Relaxed point defects in InGaTeO6 (P-31c)

Each is one defect in a periodic cell, named by the atoms that it adds and removes. Nearby atoms may have rearranged, and its site needn't be the most stable one. Unless it was free, the lattice is the bulk crystal's, which may come from another functional.

One interstitial Ga atom (Ga9In8O48Te8, charge +2, atomic moments summing to 0.9 μB), loosely relaxed in r2SCAN:
73
Lattice="-5.0809 -8.8003 0 5.0809 -8.8003 0 2.5404 -4.4002 9.194" pbc="T T T"
Ga 0.005 -5.869 0.105
O 1.696 -14.754 1.216
O -0.905 -10.432 1.248
O 4.189 -10.431 1.201
O -3.245 -8.756 1.183
O 1.788 -8.749 1.236
O -0.825 -7.222 1.245
O 4.115 -7.216 1.199
O 1.6 -2.893 1.24
O -0.687 -13.155 1.255
O 1.57 -11.599 1.252
O 1.576 -5.91 1.272
O -0.743 -4.482 1.267
Ga -0.006 -14.661 2.28
Te -0.004 -11.727 2.348
Ga -2.551 -10.267 2.277
Ga 2.543 -10.267 2.291
Te 2.554 -7.354 2.301
Te -2.556 -7.329 2.254
Te 0.005 -2.918 2.301
Ga 0.018 -5.863 2.777
O 0.928 -16.04 3.301
O 3.459 -11.702 3.309
O 5.957 -10.358 3.315
O 3.312 -8.782 3.323
O -1.802 -8.748 3.29
O 3.389 -5.969 3.323
O 3.365 -14.83 3.419
O 0.717 -13.177 3.365
O -1.611 -11.625 3.382
O 0.879 -10.364 3.366
O 0.99 -7.296 3.438
O 0.732 -4.292 3.464
In 0.053 -17.557 4.558
In -2.481 -13.176 4.634
In 2.502 -13.225 4.593
In -0.076 -8.839 4.593
O 4.213 -10.395 5.724
O 1.813 -8.748 5.742
O 1.842 -17.651 5.79
O 1.585 -14.763 5.806
O 1.579 -11.639 5.757
O -0.855 -7.202 5.799
O 1.615 -5.916 5.849
O -0.877 -16.052 5.877
O -0.72 -13.226 5.868
O 4.297 -13.215 5.885
O -3.407 -11.626 5.856
O -0.897 -10.35 5.907
Te 2.546 -10.256 6.587
Ga 2.547 -16.137 6.813
Te 2.53 -19.072 6.893
Te 0.006 -14.667 6.893
Te 5.087 -14.667 6.884
Ga 5.095 -11.742 6.916
Ga 2.541 -7.305 6.916
Ga -0.011 -11.742 6.972
O 0.901 -19.13 7.932
O 3.202 -17.618 7.941
O 0.928 -15.974 7.938
O 3.501 -14.829 7.941
O 0.768 -13.231 7.95
O 0.883 -7.235 7.936
O -1.586 -14.768 7.975
O 5.778 -13.239 7.975
O -1.67 -11.594 7.99
O 3.326 -11.559 7.984
O 1.029 -10.284 7.995
O 3.278 -8.939 7.984
In 0.164 -17.506 9.178
In 4.921 -17.487 9.174
In 2.554 -13.398 9.176
In 7.606 -13.207 9.184

One interstitial Te atom (Ga8In8O48Te9, charge +6), loosely relaxed in r2SCAN:
73
Lattice="-5.0809 -8.8003 0 5.0809 -8.8003 0 2.5404 -4.4002 9.194" pbc="T T T"
In 0.015 -17.596 0.042
Te 0.018 -5.863 0.233
O -0.832 -7.297 1.099
O 1.667 -5.88 1.112
O -0.815 -4.424 1.099
O 1.717 -14.742 1.227
O -0.638 -13.166 1.235
O 1.564 -11.563 1.233
O -0.934 -10.471 1.235
O 4.231 -10.462 1.224
O -3.219 -8.706 1.218
O 1.755 -8.743 1.237
O 4.07 -7.24 1.231
O 1.604 -2.927 1.24
Ga -0.043 -14.691 2.27
Te 0.002 -11.728 2.338
Ga 2.588 -10.279 2.273
Ga -2.565 -10.234 2.267
Te 2.505 -7.379 2.338
Te -2.542 -7.271 2.302
Te 0.042 -2.966 2.331
O 0.94 -16.006 3.323
O 3.483 -11.76 3.292
O 5.974 -10.396 3.336
O -1.751 -8.698 3.265
O 3.319 -5.964 3.304
O 3.4 -14.719 3.358
O 0.651 -13.19 3.359
O -1.579 -11.546 3.381
O 0.937 -10.423 3.368
O 3.278 -8.795 3.351
O 0.899 -7.343 3.384
O 0.796 -4.372 3.406
Ga 0.019 -5.894 4.16
In 0.06 -17.565 4.514
In 2.383 -13.189 4.544
In -0.06 -8.976 4.544
In -2.395 -13.087 4.566
O 1.876 -17.669 5.713
O 4.186 -10.431 5.738
O -0.78 -7.097 5.666
O 1.488 -5.874 5.714
O 1.565 -14.744 5.767
O 4.328 -13.271 5.811
O -0.714 -13.233 5.839
O -3.362 -11.628 5.825
O 1.576 -11.619 5.818
O 1.812 -8.769 5.784
O -0.848 -10.356 5.944
O 4.185 -7.285 5.859
Te 2.556 -10.258 6.584
Ga 2.529 -16.131 6.673
Ga 5.177 -11.739 6.838
Ga 2.51 -7.229 6.798
Te 2.545 -19.066 6.871
Te -0.019 -14.679 6.863
Te 5.081 -14.638 6.994
Ga -0.059 -11.797 6.987
O 0.91 -19.108 7.878
O 3.202 -17.561 7.853
O 0.943 -15.965 7.876
O 3.465 -14.869 7.908
O -1.639 -14.757 7.909
O 0.744 -13.259 7.937
O 0.891 -7.234 7.902
O 5.762 -13.196 7.994
O -1.676 -11.566 8.007
O 3.268 -11.541 8.035
O 3.284 -9.019 8.039
O 1.091 -10.255 8.066
In 0.281 -17.452 9.147
In 4.806 -17.452 9.166
In 2.507 -13.507 9.172

One interstitial Te atom (Ga8In8O48Te9, charge +4), loosely relaxed in r2SCAN:
73
Lattice="-5.0809 -8.8003 0 5.0809 -8.8003 0 2.5404 -4.4002 9.194" pbc="T T T"
In 0.021 -17.585 0.031
Te 0.036 -5.868 0.446
O -0.639 -13.174 1.199
O 1.579 -11.578 1.196
O -0.932 -10.45 1.204
O 4.222 -10.408 1.241
O 1.761 -8.688 1.233
O -0.939 -7.411 1.227
O -0.881 -4.324 1.21
O 1.57 -2.925 1.235
O 1.732 -14.777 1.253
O -3.269 -8.745 1.262
O 4.13 -7.253 1.263
O 1.847 -5.841 1.269
Ga -0.004 -14.685 2.276
Te 0.004 -11.728 2.28
Ga -2.569 -10.262 2.27
Ga 2.563 -10.248 2.251
Te -2.547 -7.328 2.35
Te 0.006 -2.934 2.344
Te 2.544 -7.335 2.355
O 0.676 -13.167 3.325
O 3.46 -11.692 3.328
O -1.583 -11.596 3.329
O 0.906 -10.404 3.307
O 0.939 -16.012 3.367
O 3.385 -14.741 3.399
O 5.972 -10.397 3.355
O -1.802 -8.76 3.355
O 3.26 -8.786 3.352
O 0.911 -7.306 3.393
O 3.412 -5.985 3.384
O 0.785 -4.354 3.408
Ga 0.008 -5.871 4.192
In 0.018 -17.576 4.537
In 2.386 -13.151 4.553
In -2.394 -13.1 4.573
In -0.022 -8.974 4.556
O 1.82 -17.654 5.749
O 4.377 -13.352 5.736
O 1.564 -11.577 5.747
O 4.166 -10.405 5.694
O -0.772 -7.141 5.696
O 1.518 -5.916 5.729
O -0.873 -16.02 5.821
O 1.587 -14.712 5.789
O -0.702 -13.199 5.834
O -3.403 -11.644 5.819
O 1.813 -8.796 5.755
O -0.934 -10.38 5.86
Ga 2.529 -16.126 6.69
Te 2.557 -10.27 6.65
Ga 5.103 -11.744 6.814
Ga 2.559 -7.321 6.834
Te 2.513 -19.075 6.855
Te -0.017 -14.648 6.858
Te 5.113 -14.671 6.999
Ga -0.032 -11.732 6.962
O 3.209 -17.579 7.84
O 3.364 -11.671 7.793
O 0.9 -19.13 7.884
O 0.937 -15.947 7.881
O 3.479 -14.855 7.906
O -1.635 -14.741 7.899
O 0.73 -13.232 7.937
O 0.996 -10.288 7.927
O 3.316 -8.905 7.875
O 0.908 -7.253 7.929
O 5.782 -13.21 7.969
O -1.683 -11.564 7.983
In 0.238 -17.465 9.112
In 4.833 -17.517 9.142
In 2.517 -13.443 9.135

One interstitial Te atom (Ga8In8O48Te9, charge +5, atomic moments summing to 0.9 μB), loosely relaxed in r2SCAN:
73
Lattice="-5.0809 -8.8003 0 5.0809 -8.8003 0 2.5404 -4.4002 9.194" pbc="T T T"
In 0.019 -17.59 0.037
Te 0.022 -5.859 0.337
O -0.899 -7.371 1.148
O -0.862 -4.346 1.148
O 1.725 -14.762 1.237
O -0.633 -13.17 1.22
O 1.568 -11.565 1.218
O -0.937 -10.467 1.222
O 4.227 -10.427 1.238
O -3.247 -8.731 1.241
O 1.76 -8.719 1.234
O 1.78 -5.873 1.173
O 1.586 -2.928 1.237
O 4.108 -7.25 1.25
Ga -0.019 -14.689 2.275
Te 0.002 -11.729 2.316
Ga -2.569 -10.253 2.27
Ga 2.574 -10.261 2.265
Te 2.526 -7.357 2.341
Te -2.542 -7.303 2.321
Te 0.021 -2.948 2.336
O 0.945 -16.009 3.346
O 0.666 -13.18 3.345
O 3.47 -11.723 3.313
O 0.921 -10.413 3.342
O 5.973 -10.4 3.349
O -1.776 -8.732 3.308
O 3.364 -5.971 3.339
O 3.396 -14.73 3.369
O -1.583 -11.573 3.36
O 3.267 -8.788 3.355
O 0.904 -7.324 3.379
O 0.789 -4.367 3.4
Ga 0.014 -5.885 4.172
In 0.039 -17.572 4.523
In 2.389 -13.172 4.547
In -0.04 -8.971 4.549
In -2.401 -13.094 4.574
O 1.849 -17.663 5.728
O 4.179 -10.418 5.714
O -0.776 -7.116 5.676
O 1.505 -5.898 5.722
O -0.886 -16.057 5.844
O 1.574 -14.729 5.774
O 4.35 -13.305 5.777
O -0.71 -13.215 5.838
O -3.389 -11.638 5.829
O 1.57 -11.603 5.784
O 1.809 -8.781 5.769
O -0.887 -10.367 5.905
Te 2.557 -10.264 6.608
Ga 2.529 -16.129 6.677
Ga 5.131 -11.737 6.844
Ga 2.536 -7.284 6.833
Te 2.527 -19.072 6.861
Te -0.019 -14.663 6.858
Te 5.098 -14.651 6.993
Ga -0.042 -11.764 6.98
O 3.204 -17.569 7.843
O 0.907 -19.114 7.884
O 0.942 -15.955 7.875
O 3.473 -14.863 7.903
O -1.636 -14.749 7.907
O 0.739 -13.248 7.936
O 3.325 -11.589 7.918
O 0.895 -7.242 7.916
O 5.772 -13.203 7.984
O -1.678 -11.564 7.996
O 1.052 -10.277 7.999
O 3.291 -8.959 7.954
In 0.268 -17.452 9.133
In 4.809 -17.478 9.157
In 2.513 -13.487 9.156

One interstitial In atom (Ga8In9O48Te8, charge +3), loosely relaxed in r2SCAN:
73
Lattice="-5.0809 -8.8003 0 5.0809 -8.8003 0 2.5404 -4.4002 9.194" pbc="T T T"
In 0.023 -5.899 0.185
O 1.743 -14.793 1.229
O 4.189 -10.44 1.213
O -3.253 -8.8 1.202
O 1.792 -8.731 1.236
O 4.148 -7.246 1.219
O 1.578 -2.937 1.248
O -0.64 -13.187 1.259
O 1.57 -11.598 1.255
O -0.916 -10.487 1.252
O -0.85 -7.386 1.326
O 1.722 -5.883 1.359
O -0.82 -4.44 1.387
Ga 0.026 -14.691 2.293
Ga -2.557 -10.313 2.288
Ga 2.543 -10.266 2.293
Te -2.55 -7.387 2.27
Te 2.588 -7.357 2.314
Te -0.011 -2.922 2.321
Te 0.007 -11.753 2.364
Ga 0.018 -5.863 2.996
O 0.944 -16.064 3.317
O 5.958 -10.38 3.329
O -1.834 -8.803 3.337
O 3.313 -8.797 3.329
O 0.744 -13.195 3.366
O -1.604 -11.67 3.378
O 3.46 -11.678 3.351
O 0.873 -10.372 3.355
O 3.441 -6.012 3.37
O 3.35 -14.884 3.462
O 1.016 -7.318 3.457
O 0.743 -4.272 3.504
In 0.051 -17.576 4.564
In -2.451 -13.2 4.646
In 2.502 -13.23 4.605
In -0.075 -8.882 4.598
O 1.584 -11.626 5.729
O 4.196 -10.423 5.704
O 1.836 -8.789 5.714
O 1.827 -17.676 5.807
O 1.599 -14.775 5.819
O -3.407 -11.651 5.849
O -0.834 -7.24 5.806
O 1.623 -5.948 5.834
O -0.854 -16.051 5.859
O 4.32 -13.275 5.854
O -0.698 -13.241 5.864
O -0.926 -10.383 5.884
Te 2.553 -10.275 6.577
Ga 2.556 -16.164 6.795
Te 2.523 -19.104 6.895
Te 0.013 -14.681 6.895
Te 5.109 -14.698 6.887
Ga 5.099 -11.781 6.879
Ga 2.561 -7.322 6.884
Ga -0.016 -11.757 6.953
O 3.199 -17.645 7.939
O 0.942 -15.986 7.942
O 3.516 -14.865 7.938
O 0.778 -13.244 7.944
O 3.332 -11.618 7.864
O 5.976 -10.36 7.929
O 1.008 -10.292 7.891
O 3.307 -8.941 7.875
O 0.899 -7.269 7.931
O -1.578 -14.785 7.965
O 5.784 -13.266 7.966
O -1.669 -11.616 7.986
In 0.219 -17.516 9.185
In 4.897 -17.49 9.177
In 2.547 -13.472 9.183
In 2.532 -4.429 9.186

One interstitial In atom (Ga8In9O48Te8, charge +1), loosely relaxed in r2SCAN:
73
Lattice="-5.0809 -8.8003 0 5.0809 -8.8003 0 2.5404 -4.4002 9.194" pbc="T T T"
In -0.004 -0.025 0.004
O 4.212 -10.452 1.22
O -3.244 -8.776 1.213
O 4.127 -7.246 1.229
O 1.67 -14.785 1.278
O -0.693 -13.177 1.272
O 1.575 -11.637 1.265
O -0.891 -10.453 1.268
O 1.82 -8.791 1.281
O -0.858 -7.288 1.322
O 1.645 -5.939 1.345
O 1.625 -2.89 1.292
O -0.739 -4.461 1.354
Ga -0.01 -14.697 2.31
Ga -2.544 -10.287 2.305
Ga 2.564 -10.287 2.295
Te -2.545 -7.352 2.27
Te 2.555 -7.369 2.317
Te 0.021 -2.941 2.319
Te 0.001 -11.757 2.371
Ga 0.026 -5.868 2.74
O 0.946 -16.065 3.337
O 3.465 -11.707 3.325
O 5.967 -10.375 3.329
O -1.826 -8.778 3.335
O 3.334 -8.797 3.329
O 3.385 -14.865 3.444
O 0.725 -13.209 3.363
O -1.597 -11.658 3.401
O 0.877 -10.373 3.351
O 0.983 -7.297 3.432
O 3.412 -6.012 3.37
O 0.738 -4.312 3.487
In 0.066 -17.571 4.57
In 2.525 -13.269 4.594
In -0.077 -8.846 4.593
In -2.486 -13.209 4.665
O 1.501 -11.697 5.607
O 4.299 -10.477 5.588
O 1.833 -8.683 5.599
O 1.821 -17.667 5.807
O 1.608 -14.77 5.815
O -0.845 -7.251 5.814
O -0.834 -16.024 5.865
O 4.337 -13.302 5.867
O -0.717 -13.215 5.873
O -0.955 -10.364 5.881
O 1.654 -5.97 5.86
O 1.648 -2.868 5.866
Te 2.556 -10.28 6.34
Ga 2.553 -16.16 6.81
Te 2.492 -19.113 6.897
Te 5.134 -14.724 6.891
Te 0.018 -14.643 6.897
Ga 5.051 -11.803 6.957
Ga -0.009 -11.705 6.995
Ga 2.605 -7.359 6.962
O 0.787 -13.221 7.942
O 5.957 -10.358 7.933
O 0.905 -7.294 7.937
O 3.131 -17.649 7.956
O 0.969 -15.926 7.952
O 3.551 -14.916 7.954
O -1.559 -14.729 7.975
O 5.834 -13.312 7.973
O -1.718 -11.629 7.983
O 3.464 -11.874 8.084
O 0.729 -10.289 8.092
O 3.458 -8.71 8.077
In 2.56 -10.295 9.124
In 0.182 -17.467 9.17
In 4.865 -17.542 9.167
In 2.604 -13.461 9.172

One interstitial In atom (Ga8In9O48Te8, charge +2, atomic moments summing to 0.9 μB), loosely relaxed in r2SCAN:
73
Lattice="-5.0809 -8.8003 0 5.0809 -8.8003 0 2.5404 -4.4002 9.194" pbc="T T T"
In 0.015 -5.896 0.082
O 4.203 -10.438 1.221
O -3.254 -8.787 1.21
O 4.135 -7.252 1.226
O 1.706 -14.79 1.25
O -0.679 -13.18 1.259
O 1.577 -11.625 1.257
O -0.898 -10.459 1.258
O 1.805 -8.764 1.264
O -0.863 -7.345 1.331
O 1.601 -2.911 1.269
O 1.677 -5.92 1.375
O -0.781 -4.435 1.375
Ga 0.002 -14.692 2.292
Ga -2.547 -10.296 2.294
Ga 2.554 -10.282 2.294
Te -2.551 -7.372 2.274
Te 2.573 -7.369 2.325
Te 0.004 -2.926 2.325
Te 0.004 -11.754 2.357
Ga 0.031 -5.867 2.887
O 0.943 -16.057 3.328
O 3.466 -11.691 3.343
O 5.971 -10.38 3.334
O -1.828 -8.788 3.338
O 3.319 -8.803 3.339
O 3.368 -14.867 3.446
O 0.729 -13.203 3.358
O -1.599 -11.661 3.384
O 0.876 -10.383 3.356
O 3.424 -6.011 3.368
O 1 -7.317 3.455
O 0.745 -4.288 3.497
In 0.064 -17.574 4.565
In 2.509 -13.25 4.595
In -0.077 -8.868 4.597
In -2.466 -13.201 4.65
O 1.543 -11.678 5.682
O 4.269 -10.44 5.663
O 1.822 -8.73 5.673
O 1.829 -17.671 5.807
O 1.602 -14.776 5.812
O -0.843 -7.242 5.805
O 1.636 -5.953 5.847
O -0.848 -16.038 5.858
O 4.33 -13.284 5.857
O -0.71 -13.233 5.869
O -3.413 -11.659 5.861
O -0.94 -10.378 5.878
Te 2.56 -10.278 6.476
Ga 2.556 -16.161 6.799
Te 2.513 -19.102 6.896
Te 0.019 -14.669 6.892
Te 5.112 -14.71 6.884
Ga 5.086 -11.793 6.919
Ga 2.577 -7.334 6.919
Ga -0.015 -11.738 6.97
O 3.175 -17.643 7.942
O 0.953 -15.965 7.942
O 3.526 -14.882 7.941
O 0.774 -13.241 7.945
O 5.979 -10.363 7.938
O 0.9 -7.27 7.936
O -1.568 -14.762 7.968
O 5.807 -13.289 7.969
O 3.391 -11.744 7.958
O -1.689 -11.621 7.984
O 0.876 -10.281 7.968
O 3.384 -8.84 7.955
In 0.182 -17.494 9.163
In 4.892 -17.522 9.159
In 2.58 -13.451 9.163
In 2.535 -4.428 9.191

O in place of one Ga atom (Ga7In8O49Te8, charge +1, atomic moments summing to 1.7 μB), loosely relaxed in r2SCAN:
72
Lattice="-5.0809 -8.8003 0 5.0809 -8.8003 0 2.5404 -4.4002 9.194" pbc="T T T"
In -0.022 -8.796 0.006
O 1.475 -14.665 1.129
O -0.423 -13.27 1.123
O 3.956 -7.407 1.093
O -0.821 -10.492 1.238
O 4.232 -10.394 1.241
O -3.275 -8.795 1.235
O -1.102 -7.224 1.235
O 1.623 -5.973 1.243
O -0.773 -4.353 1.238
O 1.611 -2.906 1.232
O 1.668 -11.611 1.29
O 1.813 -8.693 1.265
O 0.199 -14.399 1.698
Ga -2.514 -10.343 2.26
Ga 2.606 -10.197 2.314
Ga -0.084 -5.874 2.266
Te -0.001 -2.948 2.316
Te 0.12 -11.697 2.421
Te -2.613 -7.442 2.426
Te 2.511 -7.247 2.4
O 3.301 -14.773 3.314
O -1.573 -11.73 3.296
O 0.834 -7.25 3.335
O 0.918 -1.628 3.348
O 0.91 -16.155 3.383
O 3.498 -11.604 3.381
O 0.92 -10.289 3.384
O -1.766 -8.857 3.354
O 3.267 -8.717 3.379
O 3.333 -5.943 3.396
O 0.675 -4.396 3.358
O 0.788 -13.048 3.503
In 2.556 -13.177 4.631
In 5.083 -8.823 4.6
In 2.533 -4.404 4.598
In -0.015 -8.782 4.654
O 1.817 -17.64 5.847
O -0.868 -16.025 5.84
O 4.333 -13.202 5.844
O -0.946 -10.376 5.835
O 1.791 -8.831 5.834
O -0.894 -7.181 5.832
O 1.578 -5.937 5.817
O 1.614 -14.757 5.862
O -0.75 -13.239 5.879
O -3.421 -11.614 5.856
O 1.642 -11.61 5.865
O 4.129 -10.337 5.869
Ga 2.536 -7.318 6.831
Te 2.542 -19.066 6.896
Ga 2.533 -16.132 6.912
Te 0.005 -14.679 6.89
Te 5.066 -14.633 6.879
Ga -0.016 -11.745 6.923
Ga 5.071 -11.71 6.917
Te 2.507 -10.265 6.898
O 3.302 -17.625 7.929
O -1.599 -14.793 7.943
O 5.8 -13.222 7.947
O 3.193 -8.819 7.946
O 0.898 -7.154 7.923
O 0.937 -19.131 7.97
O 0.862 -16.043 7.971
O 3.485 -14.746 7.969
O 0.721 -13.255 7.977
O -1.675 -11.603 7.989
O 3.393 -11.593 7.976
O 0.903 -10.327 7.964
In 4.955 -8.838 9.117
In 0.053 -8.657 9.107
In 2.572 -4.484 9.138

O in place of one Ga atom (Ga7In8O49Te8, charge -1), loosely relaxed in r2SCAN:
72
Lattice="-5.0809 -8.8003 0 5.0809 -8.8003 0 2.5404 -4.4002 9.194" pbc="T T T"
In -0.079 -8.821 0.025
In -2.53 -4.431 0.038
O 3.974 -7.44 0.943
O 1.723 -14.757 1.183
O 4.224 -10.441 1.216
O 1.714 -8.858 1.215
O -3.254 -8.787 1.225
O 1.647 -5.999 1.169
O -0.679 -4.377 1.234
O 1.645 -2.863 1.246
O 1.604 -11.695 1.306
O -0.845 -10.51 1.271
O -0.95 -7.279 1.263
O -0.846 -13.21 1.425
Te 2.57 -7.407 2.106
O -0.548 -14.356 2.272
Ga 2.573 -10.284 2.288
Ga -2.498 -10.242 2.307
Te -2.653 -7.266 2.294
Ga 0 -5.916 2.281
Te 0.036 -2.953 2.293
Te 0.078 -11.722 2.484
O -1.661 -14.67 3.168
O -1.792 -8.736 3.323
O 3.308 -8.744 3.281
O 1.057 -7.215 3.316
O 0.761 -4.39 3.346
O 0.942 -16.114 3.405
O 3.441 -14.784 3.362
O -1.596 -11.612 3.434
O 3.529 -11.636 3.362
O 5.989 -10.42 3.351
O 0.916 -10.266 3.377
O 0.793 -12.947 3.634
In 0.038 -17.597 4.549
In 2.595 -13.215 4.588
In -2.574 -13.13 4.638
In -0.016 -8.725 4.555
O -0.891 -16.002 5.792
O 4.367 -13.223 5.837
O 4.151 -10.334 5.834
O 1.805 -8.835 5.809
O -0.889 -7.194 5.834
O 1.593 -5.953 5.807
O 1.828 -17.626 5.852
O 1.605 -14.746 5.86
O -0.78 -13.235 5.86
O -3.429 -11.576 5.856
O 1.679 -11.623 5.851
O -0.929 -10.306 5.857
Ga 2.522 -7.34 6.849
Te 2.548 -19.043 6.919
Ga 2.532 -16.127 6.909
Te -0.015 -14.674 6.867
Te 5.073 -14.664 6.897
Ga 0 -11.723 6.878
Ga 5.08 -11.722 6.924
Te 2.535 -10.269 6.874
O 0.921 -19.107 7.939
O 0.849 -16.023 7.948
O -1.611 -14.79 7.935
O 5.831 -13.255 7.919
O 0.695 -13.248 7.945
O -1.663 -11.613 7.93
O 3.407 -11.616 7.946
O 0.946 -10.348 7.937
O 3.241 -8.824 7.924
O 0.859 -7.23 7.932
O 3.247 -17.612 7.995
O 3.467 -14.741 7.953
In 5.008 -8.805 9.147
In -2.488 -13.243 9.186

O in place of one Ga atom (Ga7In8O49Te8, charge -3), loosely relaxed in r2SCAN:
72
Lattice="-5.0809 -8.8003 0 5.0809 -8.8003 0 2.5404 -4.4002 9.194" pbc="T T T"
In 5.078 -8.805 0.037
In 2.474 -4.516 0.008
In 2.516 -13.214 0.082
In 0.03 -8.754 0.096
O -0.606 -12.535 0.876
O -0.877 -13.996 0.977
O 1.748 -14.794 1.155
O 4.075 -7.445 1.189
O 1.584 -6.056 1.249
O 1.727 -11.592 1.329
O 4.261 -10.421 1.263
O -3.281 -8.787 1.251
O 1.805 -8.767 1.328
O -0.972 -7.269 1.291
O -0.691 -4.38 1.255
O 1.652 -2.882 1.257
O -0.751 -10.228 1.415
Ga -2.477 -10.242 2.308
Ga 2.613 -10.219 2.346
Te -2.672 -7.273 2.309
Te 2.635 -7.28 2.328
Ga -0.019 -5.942 2.337
Te 0.049 -2.967 2.316
Te 0.117 -11.707 2.419
O 0.956 -16.09 3.448
O 3.404 -14.778 3.379
O 0.759 -13.11 3.422
O -1.573 -11.665 3.355
O 3.547 -11.65 3.395
O 6.003 -10.423 3.369
O 3.295 -8.769 3.415
O -1.843 -8.73 3.382
O 0.94 -7.279 3.381
O 0.738 -4.4 3.376
O 0.963 -10.356 3.476
O 3.332 -6.029 3.487
In 0.033 -17.571 4.555
In -2.501 -13.245 4.552
In 2.505 -13.227 4.555
In -0.033 -8.769 4.553
O 1.816 -17.658 5.841
O 4.316 -13.276 5.838
O -3.388 -11.672 5.792
O -0.928 -10.375 5.827
O 4.12 -10.355 5.809
O -0.888 -16.028 5.876
O 1.606 -14.76 5.883
O -0.726 -13.247 5.87
O 1.668 -11.648 5.86
O 1.785 -8.841 5.859
O -0.901 -7.227 5.866
O 1.571 -5.971 5.872
Ga 5.073 -11.774 6.82
Te 2.539 -19.106 6.87
Ga 2.512 -16.163 6.939
Te -0.006 -14.677 6.916
Te 5.054 -14.693 6.923
Ga 0.007 -11.747 6.922
Te 2.53 -10.283 6.881
Ga 2.52 -7.34 6.9
O 5.97 -10.405 7.816
O 3.289 -17.674 7.911
O 5.782 -13.257 7.943
O -1.677 -11.647 7.929
O 3.422 -11.623 7.935
O 3.253 -8.854 7.947
O 0.829 -16.044 7.951
O -1.625 -14.754 7.965
O 3.458 -14.767 7.99
O 0.73 -13.254 7.984
O 0.946 -10.362 7.952
O 0.851 -7.242 7.981

O in place of one Ga atom (Ga7In8O49Te8, charge +2, atomic moments summing to 0.8 μB), loosely relaxed in r2SCAN:
72
Lattice="-5.0809 -8.8003 0 5.0809 -8.8003 0 2.5404 -4.4002 9.194" pbc="T T T"
O 1.434 -14.689 1.121
O -0.436 -13.314 1.131
O 3.973 -7.371 1.084
O -0.822 -10.531 1.232
O 4.24 -10.401 1.248
O -3.259 -8.809 1.231
O 1.818 -8.748 1.235
O -0.753 -4.377 1.244
O 1.618 -2.913 1.224
O 1.664 -11.645 1.283
O -1.081 -7.237 1.253
O 1.707 -5.925 1.336
O 0.192 -14.442 1.692
Ga -2.503 -10.359 2.257
Ga 2.603 -10.257 2.312
Ga -0.098 -5.884 2.314
Te 0.012 -2.962 2.312
Te 0.12 -11.725 2.425
Te -2.609 -7.464 2.435
Te 2.48 -7.357 2.359
O 3.288 -14.783 3.32
O -1.583 -11.766 3.293
O 0.851 -7.28 3.335
O 0.898 -16.182 3.375
O 3.512 -11.619 3.382
O 0.92 -10.311 3.382
O -1.764 -8.876 3.361
O 3.275 -8.734 3.379
O 3.297 -5.93 3.361
O 0.683 -4.405 3.37
O 0.935 -1.651 3.351
O 0.795 -13.083 3.486
In 2.556 -13.164 4.636
In 5.116 -8.861 4.613
In -0.026 -8.8 4.67
In 2.48 -4.314 4.667
O -0.899 -15.968 5.735
O 1.613 -14.738 5.839
O -0.96 -10.374 5.849
O 1.788 -8.826 5.826
O -0.887 -7.16 5.824
O 1.575 -5.909 5.805
O 1.637 -20.369 5.884
O 1.827 -17.628 5.854
O -0.762 -13.207 5.86
O 4.331 -13.175 5.866
O 1.65 -11.602 5.885
O 4.129 -10.331 5.881
Te -0.001 -14.657 6.849
Ga 2.526 -7.303 6.806
Te 2.54 -19.041 6.928
Ga 2.539 -16.109 6.89
Te 5.068 -14.615 6.885
Ga -0.018 -11.726 6.93
Te 2.507 -10.246 6.907
Ga 5.064 -11.691 6.952
O 3.303 -17.595 7.938
O 0.846 -16.028 7.916
O -1.594 -14.794 7.912
O 3.205 -8.786 7.929
O 0.906 -7.139 7.916
O 0.931 -19.103 7.992
O 3.481 -14.733 7.966
O 0.703 -13.249 7.961
O 5.813 -13.209 7.957
O -1.678 -11.591 8.005
O 3.395 -11.551 8.029
O 0.903 -10.311 7.971
In 4.971 -8.787 9.087
In 0.067 -8.648 9.101
In 2.591 -4.505 9.131
In 2.488 -13.212 9.187

O in place of one Ga atom (Ga7In8O49Te8, charge -2, atomic moments summing to 0.9 μB), loosely relaxed in r2SCAN:
72
Lattice="-5.0809 -8.8003 0 5.0809 -8.8003 0 2.5404 -4.4002 9.194" pbc="T T T"
In -5.056 -8.829 0.021
In 2.558 -13.217 0.058
In 0.009 -8.772 0.081
O -0.731 -12.777 1.01
O 1.767 -14.795 1.132
O 4.254 -10.44 1.244
O -3.252 -8.79 1.233
O 4.089 -7.526 1.202
O 1.663 -6.008 1.223
O -0.672 -4.383 1.244
O -0.711 -14.096 1.295
O 1.667 -11.607 1.302
O -0.788 -10.352 1.34
O 1.782 -8.772 1.311
O -0.949 -7.272 1.275
O 1.649 -2.885 1.255
Ga -2.488 -10.243 2.306
Ga 2.622 -10.222 2.312
Te -2.649 -7.276 2.293
Te 2.639 -7.309 2.31
Ga 0.005 -5.93 2.303
Te 0.042 -2.964 2.316
Te 0.122 -11.671 2.46
O -1.802 -8.741 3.343
O 0.956 -7.259 3.343
O 0.99 -16.092 3.442
O 3.426 -14.786 3.36
O 0.766 -13.077 3.445
O -1.575 -11.668 3.361
O 3.527 -11.65 3.374
O 3.281 -8.777 3.419
O 3.334 -5.998 3.423
O 0.738 -4.394 3.372
O 0.923 -1.621 3.359
O 0.953 -10.301 3.453
In 0.032 -17.563 4.54
In 2.53 -13.244 4.557
In -0.032 -8.727 4.561
In 2.56 -4.446 4.572
O 4.319 -13.25 5.846
O -3.411 -11.64 5.835
O 1.664 -11.646 5.837
O -0.938 -10.347 5.839
O 4.144 -10.339 5.831
O 1.78 -8.838 5.836
O 1.803 -17.651 5.86
O -0.89 -16.023 5.862
O 1.599 -14.763 5.877
O -0.747 -13.24 5.865
O -0.909 -7.212 5.868
O 1.559 -5.966 5.859
Te 2.541 -19.083 6.895
Ga 2.51 -16.15 6.932
Te -0.013 -14.674 6.902
Te 5.045 -14.672 6.923
Ga -0.003 -11.74 6.91
Ga 5.074 -11.747 6.877
Te 2.522 -10.285 6.858
Ga 2.507 -7.336 6.872
O 0.916 -19.161 7.925
O 5.785 -13.25 7.949
O -1.676 -11.635 7.935
O 3.41 -11.607 7.94
O 0.94 -10.359 7.93
O 3.212 -8.84 7.927
O 3.265 -17.651 7.961
O 0.829 -16.034 7.966
O -1.627 -14.767 7.955
O 3.447 -14.755 7.984
O 0.723 -13.252 7.967
O 0.845 -7.233 7.967
In 4.952 -8.86 9.139
